Relaxed structures: Al0.1875Ga0.8125N/In0.125Al0.875N on AlN(0001)

Each layer is strained to the substrate's lattice, and an alloy is one quasirandom cell.

A superlattice of the two layers (Al25Ga20In3N48), relaxed in r2SCAN:
96
Lattice="6.204 0 0 -3.102 5.3728 0 0 0 30.958" pbc="T T T"
N 0 1.764 0.609
N 3.102 1.829 0.609
N -1.6 4.454 0.65
N 1.6 4.454 0.65
Ga 1.555 0.89 1.297
Ga 4.649 0.89 1.297
Ga 0 3.568 1.272
Al 3.102 3.569 1.304
N 1.554 0.889 3.239
N 4.651 0.889 3.239
N 0 3.573 3.228
N 3.102 3.57 3.192
Ga 0 1.784 3.907
Ga 3.102 1.788 3.908
Ga -1.555 4.466 3.897
Ga 1.555 4.466 3.897
N -1.552 4.473 5.849
N 1.552 4.473 5.849
N 0 1.782 5.852
N 3.102 1.783 5.851
Ga 1.551 0.89 6.532
Ga 4.652 0.89 6.532
Ga 0 3.575 6.519
Ga 3.102 3.575 6.521
N 1.552 0.926 8.492
N 4.652 0.926 8.492
N 0 3.54 8.469
N 3.102 3.539 8.464
Al 0 1.785 9.101
Al 3.102 1.787 9.104
Ga -1.552 4.469 9.124
Ga 1.552 4.469 9.124
N 0 1.792 10.987
N 3.102 1.83 10.993
N -1.582 4.454 11.072
N 1.582 4.454 11.072
Ga 1.557 0.904 11.68
Ga 4.647 0.905 11.68
Ga 0 3.571 11.715
Al 3.102 3.566 11.685
N 1.562 0.903 13.622
N 4.642 0.903 13.622
N 3.102 3.564 13.572
N 0 3.577 13.67
Ga 0 1.768 14.302
Ga 3.102 1.796 14.328
Ga -1.574 4.483 14.285
Ga 1.574 4.483 14.285
N 0 1.651 16.232
N -1.674 4.549 16.219
N 1.674 4.549 16.219
N 3.102 1.792 16.311
Al 1.541 0.89 16.9
Al 4.663 0.89 16.9
In 0 3.585 16.949
Al 3.102 3.595 16.896
N 1.544 0.896 18.815
N 4.66 0.896 18.815
N 3.102 3.592 18.802
N 0 3.584 19.053
Al 3.102 1.799 19.42
Al 0 1.771 19.502
Al -1.576 4.491 19.486
Al 1.576 4.491 19.486
N 3.102 1.808 21.309
N 0 1.786 21.395
N -1.573 4.489 21.362
N 1.573 4.489 21.362
Al 0 3.61 21.943
Al 1.574 0.9 21.958
Al 4.63 0.9 21.958
Al 3.102 3.581 21.984
N 1.68 0.849 23.816
N 4.524 0.849 23.816
N 0 3.731 23.83
N 3.102 3.578 23.887
Al 3.102 1.791 24.53
Al -1.557 4.503 24.481
Al 1.557 4.503 24.481
In 0 1.791 24.562
N -1.671 4.568 26.37
N 1.671 4.568 26.37
N 3.102 1.796 26.474
N 0 1.672 26.652
Al 1.566 0.885 27.149
Al 4.638 0.885 27.149
Al 3.102 3.606 27.074
In 0 3.651 27.193
N 3.102 3.583 29.008
N 1.566 0.871 29.058
N 4.638 0.871 29.058
N 0 3.581 29.288
Al 0 1.753 29.687
Al 3.102 1.791 29.668
Al -1.575 4.474 29.73
Al 1.575 4.474 29.73
